Relaxed surfaces of Gd2Te2O7 (Fd-3m)

Miller indices refer to the conventional cell with roughly a = 10.7 Å. A slab's termination, or an adsorbate's site, needn't be the most stable one. Unless it was free, the lattice is the bulk crystal's, which may come from another functional.

A (331) slab (20 Gd, 70 O and 20 Te atoms), relaxed in r2SCAN with the first 41 atoms held:
110
Lattice="7.6105 0 0 3.8052 16.5867 0 0 0 27.6574" pbc="T T F"
Te 3.805 0.873 11.702
Te 7.61 0.873 11.702
Gd 5.708 9.166 11.702
Te 9.513 9.166 11.702
O 9.513 16.441 11.943
O 3.594 7.905 12.216
O 7.821 7.905 12.216
O 9.513 13.531 12.628
O 5.708 13.822 12.56
O 4.016 5.286 12.834
O 7.4 5.286 12.834
Gd 1.903 3.928 12.937
Te 5.708 3.928 12.937
Gd 3.805 12.222 12.937
Gd 7.61 12.222 12.937
O 4.016 2.571 13.04
O 7.4 2.571 13.04
O 5.708 10.912 13.246
O 9.513 10.622 13.314
O 4.016 16.538 13.658
O 7.4 16.538 13.658
O 5.708 8.003 13.931
Te 3.805 6.984 14.172
Te 7.61 6.984 14.172
Te 5.708 15.277 14.172
Gd 9.513 15.277 14.172
O 1.903 5.965 14.412
O 4.016 14.016 14.686
O 7.4 14.016 14.686
O 5.708 3.346 15.029
O 1.903 3.055 15.098
O 3.594 11.397 15.303
O 7.821 11.397 15.303
Gd 3.805 1.746 15.406
Gd 7.61 1.746 15.406
Gd 5.708 10.039 15.406
Te 9.513 10.039 15.406
O 3.594 8.681 15.509
O 7.821 8.681 15.509
O 5.708 0.436 15.715
O 1.903 0.146 15.783
O 1.897 1.215 8.057
Te 1.871 8.08 8.091
O 3.747 7.027 8.246
O 7.667 7.045 8.236
Gd 5.674 8.19 8.336
O 5.692 15.034 8.266
O 3.356 9.58 8.416
O 8.098 9.592 8.43
Gd 3.981 16.405 8.409
Gd 7.416 16.394 8.421
O 9.506 15.528 8.541
O 3.893 4.142 8.816
O 7.505 4.153 8.819
Te 5.691 3.186 9.006
Gd 1.886 3.057 9.287
Te 3.824 11.248 9.301
Te 7.64 11.285 9.32
O 9.531 11.881 9.307
O 5.699 10.149 9.544
O 4.311 1.676 9.848
O 7.114 1.675 9.856
O 1.897 7.636 9.979
Gd 3.789 5.956 10.277
Gd 7.611 5.953 10.279
O 5.703 7.323 10.301
Te 5.686 14.141 10.436
Gd 9.52 14.235 10.499
O 4.244 15.518 10.51
O 7.15 15.53 10.523
O 5.698 4.281 10.601
O 3.811 12.929 10.72
O 7.641 12.905 10.702
O 1.895 4.855 10.826
O 3.658 10.43 11.073
O 7.754 10.422 11.076
O 1.905 2.044 11.379
O 7.218 5.884 16.048
O 4.292 5.888 16.064
O 9.531 13.42 16.1
Gd 1.953 4.87 16.588
Te 3.858 12.823 16.682
Te 7.7 13.234 16.65
Te 5.808 4.962 17.006
O 5.462 11.64 16.987
O 3.764 15.531 17.202
O 3.514 3.293 17.334
O 5.806 9.002 17.369
O 1.068 1.679 17.522
O 7.899 14.936 17.522
O 9.503 9.553 17.563
O 7.837 4.057 17.818
O 1.976 6.678 17.811
Gd 7.684 7.825 17.839
Gd 3.869 7.867 17.863
Te 5.252 16.38 17.947
Gd 9.475 16.398 17.939
O 6.066 2.068 18.016
O 5.788 6.385 18.289
O 3.164 11.877 18.255
O 8.004 11.9 18.441
O 3.707 0.88 18.684
Gd 5.694 10.538 18.913
Te 7.677 2.518 19.063
Te 3.818 2.691 19.099
Te 9.314 10.677 19.138
O 0.164 0.401 19.399
O 3.988 9.348 19.418
O 7.689 9.448 19.431
O 2.063 2.916 19.734

A (100) slab (8 Gd, 28 O and 8 Te atoms), relaxed in r2SCAN with the first 18 atoms held:
44
Lattice="7.6105 0 0 0 7.6105 0 0 0 26.1429" pbc="T T F"
O 1.903 3.805 11.428
O 1.903 0 11.726
O 4.016 2.114 11.726
O 7.4 2.114 11.726
O 4.016 5.497 11.726
O 7.4 5.497 11.726
O 5.708 0 12.024
Gd 1.903 1.903 13.071
Te 5.708 1.903 13.071
Gd 1.903 5.708 13.071
Te 5.708 5.708 13.071
O 5.708 3.805 14.118
O 4.016 1.692 14.417
O 7.4 1.692 14.417
O 1.903 3.805 14.417
O 4.016 5.919 14.417
O 7.4 5.919 14.417
O 1.903 0 14.715
O 0.459 5.172 7.308
Te 1.997 6.254 7.398
O 3.582 5.223 7.455
Gd 5.843 5.148 8.002
O 3.966 1.428 9.025
O 1.892 6.573 9.227
O 5.867 6.737 9.25
O 0.951 1.906 9.453
O 5.567 3.583 9.555
Te 3.779 3.019 9.946
Te 0.362 3.438 10.369
Gd 3.877 7.332 10.51
Gd 0.022 7.542 10.494
Gd 7.539 3.526 15.633
Gd 3.783 3.738 15.65
Te 3.444 7.244 15.773
Te 0.026 6.824 16.197
O 5.849 7.387 16.587
O 2.856 5.712 16.69
O 1.913 2.768 16.916
O 5.549 2.931 16.893
O 7.451 5.233 17.118
Gd 5.573 1.342 18.14
O 0.223 1.417 18.688
Te 1.808 2.447 18.745
O 3.346 1.365 18.834

A (331) slab (20 Gd, 70 O and 20 Te atoms), relaxed in r2SCAN with the first 42 atoms held:
110
Lattice="7.6105 0 0 3.8052 16.5867 0 0 0 27.3823" pbc="T T F"
O 5.708 6.257 11.531
Te 3.805 5.238 11.771
Te 7.61 5.238 11.771
Te 5.708 13.531 11.771
Gd 9.513 13.531 11.771
O 1.903 4.219 12.011
O 4.016 12.27 12.285
O 7.4 12.27 12.285
O 5.708 1.6 12.628
O 1.903 1.309 12.697
O 3.594 9.651 12.902
O 7.821 9.651 12.902
Gd 0 0 13.005
Gd 3.805 0 13.005
Te 1.903 8.293 13.005
Gd 5.708 8.293 13.005
O 3.594 6.935 13.109
O 7.821 6.935 13.109
O 9.513 15.277 13.314
O 5.708 14.987 13.383
O 4.016 4.317 13.726
O 7.4 4.317 13.726
O 9.513 12.368 14
Gd 1.903 3.055 14.24
Te 5.708 3.055 14.24
Te 3.805 11.349 14.24
Te 7.61 11.349 14.24
O 5.708 10.33 14.48
O 4.016 1.794 14.754
O 7.4 1.794 14.754
O 1.903 7.711 15.098
O 5.708 7.42 15.166
O 4.016 15.762 15.371
O 7.4 15.762 15.371
Gd 3.805 6.111 15.475
Gd 7.61 6.111 15.475
Te 5.708 14.404 15.475
Gd 9.513 14.404 15.475
O 4.016 13.046 15.578
O 7.4 13.046 15.578
O 1.903 4.801 15.783
O 5.708 4.511 15.852
O 1.885 6.071 7.761
O 5.777 5.632 8.12
Te 5.752 12.409 8.245
O 5.744 2.887 8.298
Gd 7.699 4.451 8.348
O 7.599 11.323 8.334
Gd 3.867 4.394 8.352
O 3.803 11.32 8.36
Gd 9.536 12.514 8.42
O 1.968 3.248 8.591
O 3.495 8.403 8.619
O 7.125 13.853 8.649
O 7.916 8.363 8.714
O 4.298 13.842 8.658
Te 1.924 7.421 9.111
Gd 5.596 7.405 9.308
Te 3.789 15.597 9.43
O 5.698 16.19 9.402
Te 7.591 15.646 9.454
O 9.534 14.465 9.624
O 3.407 6.198 9.889
O 8.234 6.133 10.029
O 5.726 11.783 10.067
Te 5.768 2.141 10.153
O 7.265 3.396 10.391
Gd 7.634 10.299 10.355
Gd 3.795 10.358 10.38
O 9.505 11.64 10.407
Gd 1.892 1.989 10.527
O 4.309 3.493 10.456
O 3.778 0.718 10.697
O 7.607 0.733 10.685
O 9.57 8.609 10.688
O 5.704 9.084 10.821
O 7.53 14.846 11.233
O 3.891 14.865 11.242
O 3.342 10.295 16.14
O 8.068 10.284 16.123
O 1.775 1.648 16.493
Te 7.627 0.903 16.617
Gd 5.595 9.224 16.68
Te 3.89 0.555 16.803
O 9.346 16.123 17.036
Te 9.537 9.291 17.057
O 9.492 13.406 17.443
O 3.905 7.992 17.45
O 3.786 5.45 17.643
O 7.268 2.947 17.668
O 7.886 5.68 17.739
O 5.673 13.811 17.717
O 4.296 2.833 17.843
Gd 1.934 3.925 17.863
Te 5.691 4.086 17.866
O 7.172 8.239 17.902
O 5.642 11.038 17.918
Gd 3.782 12.19 17.896
Gd 7.595 12.133 17.954
O 7.117 16.062 18.347
O 9.566 10.715 18.367
O 4.304 16.274 18.361
Gd 9.309 14.863 19.035
Te 3.319 6.708 19.091
Te 7.591 6.926 19.191
Te 5.437 14.978 19.213
O 3.77 13.891 19.507
O 7.762 13.563 19.575
O 2.274 5.109 19.666
O 5.895 6.402 19.66

A (331) slab (20 Gd, 70 O and 20 Te atoms, net moment 0.1 μB), relaxed in r2SCAN with the first 42 atoms held:
110
Lattice="7.6105 0 0 3.8052 16.5867 0 0 0 27.3823" pbc="T T F"
O 5.708 6.257 11.531
Te 3.805 5.238 11.771
Te 7.61 5.238 11.771
Te 5.708 13.531 11.771
Gd 9.513 13.531 11.771
O 1.903 4.219 12.011
O 4.016 12.27 12.285
O 7.4 12.27 12.285
O 5.708 1.6 12.628
O 1.903 1.309 12.697
O 3.594 9.651 12.902
O 7.821 9.651 12.902
Gd 0 0 13.005
Gd 3.805 0 13.005
Te 1.903 8.293 13.005
Gd 5.708 8.293 13.005
O 3.594 6.935 13.109
O 7.821 6.935 13.109
O 9.513 15.277 13.314
O 5.708 14.987 13.383
O 4.016 4.317 13.726
O 7.4 4.317 13.726
O 9.513 12.368 14
Gd 1.903 3.055 14.24
Te 5.708 3.055 14.24
Te 3.805 11.349 14.24
Te 7.61 11.349 14.24
O 5.708 10.33 14.48
O 4.016 1.794 14.754
O 7.4 1.794 14.754
O 1.903 7.711 15.098
O 5.708 7.42 15.166
O 4.016 15.762 15.371
O 7.4 15.762 15.371
Gd 3.805 6.111 15.475
Gd 7.61 6.111 15.475
Te 5.708 14.404 15.475
Gd 9.513 14.404 15.475
O 4.016 13.046 15.578
O 7.4 13.046 15.578
O 1.903 4.801 15.783
O 5.708 4.511 15.852
O 1.895 6.072 7.772
O 5.747 5.643 8.124
Te 5.713 12.433 8.234
O 5.718 2.899 8.278
Gd 3.825 4.426 8.346
Gd 7.672 4.457 8.347
O 3.817 11.341 8.366
O 7.586 11.334 8.364
Gd 9.51 12.528 8.423
O 1.939 3.258 8.585
O 3.501 8.4 8.627
O 4.291 13.873 8.621
O 7.12 13.873 8.615
O 7.904 8.366 8.689
Te 1.913 7.439 9.113
Gd 5.632 7.42 9.311
Te 3.799 15.634 9.425
Te 7.602 15.646 9.428
O 5.702 16.209 9.364
O 9.512 14.477 9.623
O 3.368 6.208 9.931
O 8.197 6.158 10.019
Te 5.735 2.151 10.121
O 5.707 11.865 10.083
O 7.234 3.406 10.382
O 4.266 3.458 10.422
Gd 7.625 10.34 10.388
Gd 3.788 10.364 10.389
O 9.51 11.656 10.408
Gd 1.899 1.993 10.524
O 3.785 0.716 10.691
O 7.626 0.717 10.692
O 9.546 8.651 10.669
O 5.7 9.111 10.817
O 3.904 14.849 11.213
O 7.497 14.843 11.208
O 3.336 10.36 16.045
O 8.025 10.372 16.012
O 1.776 1.658 16.498
Te 7.628 0.907 16.629
Gd 5.693 9.292 16.634
Te 3.901 0.57 16.798
O 9.349 16.12 17.035
Te 9.701 9.213 17.087
O 9.521 13.408 17.437
O 3.827 8.305 17.467
O 7.236 2.938 17.691
O 3.739 5.593 17.664
O 7.878 5.661 17.735
O 5.68 13.884 17.651
O 4.229 2.91 17.824
Gd 1.913 3.93 17.862
Te 5.676 4.113 17.876
O 7.077 8.18 17.919
O 5.683 11.083 17.893
Gd 7.662 12.095 17.896
Gd 3.812 12.2 17.879
O 9.667 10.69 18.347
O 7.129 16.102 18.352
O 4.317 16.31 18.37
Gd 9.309 14.859 19.027
Te 3.161 6.668 19.206
Te 7.535 6.893 19.212
Te 5.456 14.998 19.196
O 7.749 13.565 19.522
O 3.799 13.904 19.482
O 2.215 5.039 19.735
O 5.895 6.227 19.672

A (110) slab (12 Gd, 42 O and 12 Te atoms), relaxed in r2SCAN with the first 22 atoms held:
66
Lattice="7.6105 0 0 0 10.7629 0 0 0 25.1041" pbc="T T F"
Gd 0 0 11.495
Gd 3.805 0 11.495
O 1.903 1.345 11.495
O 5.708 1.644 11.495
O 1.903 4.334 11.495
Te 0 5.381 11.495
Te 3.805 5.381 11.495
O 5.708 6.428 11.495
O 1.903 9.119 11.495
O 5.708 9.418 11.495
O 4.016 4.036 13.187
O 7.4 4.036 13.187
O 0.211 6.727 13.187
O 3.594 6.727 13.187
Gd 1.903 2.691 13.398
Te 5.708 2.691 13.398
Te 1.903 8.072 13.398
Gd 5.708 8.072 13.398
O 4.016 1.345 13.609
O 7.4 1.345 13.609
O 0.211 9.418 13.609
O 3.594 9.418 13.609
O 5.807 3.836 7.496
O 2.002 6.927 7.496
Te 3.783 0.04 7.576
O 5.676 0.671 7.611
O 1.871 10.089 7.612
Te 7.589 10.722 7.576
O 2.005 4.187 7.924
Gd 0.097 5.378 7.861
Gd 3.903 5.385 7.861
O 5.811 6.575 7.924
O 0.407 1.51 8.553
O 4.211 9.252 8.553
O 3.479 1.067 9.14
Te 5.804 2.753 9.09
Te 1.999 8.01 9.091
O 7.284 9.695 9.139
Gd 1.987 2.757 9.634
Gd 5.792 8.005 9.634
O 4.262 3.882 9.66
O 7.278 3.914 9.715
O 3.472 6.848 9.715
O 0.457 6.88 9.661
O 1.896 4.096 15.188
O 5.702 6.665 15.188
O 1.731 1.228 15.286
O 5.537 9.533 15.286
Te 0.092 0.239 15.462
Te 3.898 10.522 15.461
O 5.817 3.689 15.64
O 2.012 7.067 15.64
Gd 3.853 5.324 15.657
Gd 0.048 5.437 15.657
O 4.722 1.144 16.748
O 0.915 9.613 16.741
O 7.366 1.552 16.924
O 3.559 9.207 16.919
Gd 1.73 2.833 17.037
Gd 5.535 7.928 17.036
Te 5.607 2.772 17.327
O 3.823 3.622 17.3
O 0.018 7.138 17.301
Te 1.801 7.987 17.326
O 0.224 4.219 17.413
O 4.031 6.541 17.414

A (111) slab (8 Gd, 28 O and 8 Te atoms), relaxed in r2SCAN with the first 19 atoms held:
44
Lattice="7.6105 0 0 -3.8052 6.5909 0 0 0 26.2544" pbc="T T F"
O 5.708 1.098 10.625
Gd 0 0 11.401
Gd 3.805 0 11.401
Gd -1.903 3.295 11.401
Te 1.903 3.295 11.401
O -1.903 5.492 12.178
O 0.211 2.319 12.35
O 3.594 2.319 12.35
O 1.903 5.249 12.35
O 4.016 0.122 13.904
O 7.4 0.122 13.904
O 5.708 3.052 13.904
Te 0 2.197 14.508
Te 3.805 2.197 14.508
Gd -1.903 5.492 14.508
Te 1.903 5.492 14.508
O 1.903 1.342 15.113
O 0.211 4.272 15.113
O 3.594 4.272 15.113
O 0.454 2.458 8.289
O 3.353 2.458 8.29
O 1.903 4.969 8.289
Te 1.903 1.071 8.393
Te -0.024 4.408 8.393
Te 3.829 4.407 8.393
Gd 5.708 1.098 8.527
O -1.902 3.385 8.833
O -3.727 6.546 8.834
O -0.078 6.545 8.833
O 1.904 1.061 10.299
O -0.032 4.413 10.298
O 3.839 4.412 10.299
O -0.484 1.919 16.436
O 4.292 1.916 16.438
O 1.901 6.051 16.436
O -1.899 5.49 16.676
Gd 1.893 1.046 17.536
Gd -0.044 4.419 17.532
Gd 3.846 4.428 17.536
Te 5.694 1.107 17.719
O 1.899 3.298 17.875
O 7.554 0.033 18.329
O 3.889 0.057 18.325
O 5.701 3.195 18.325
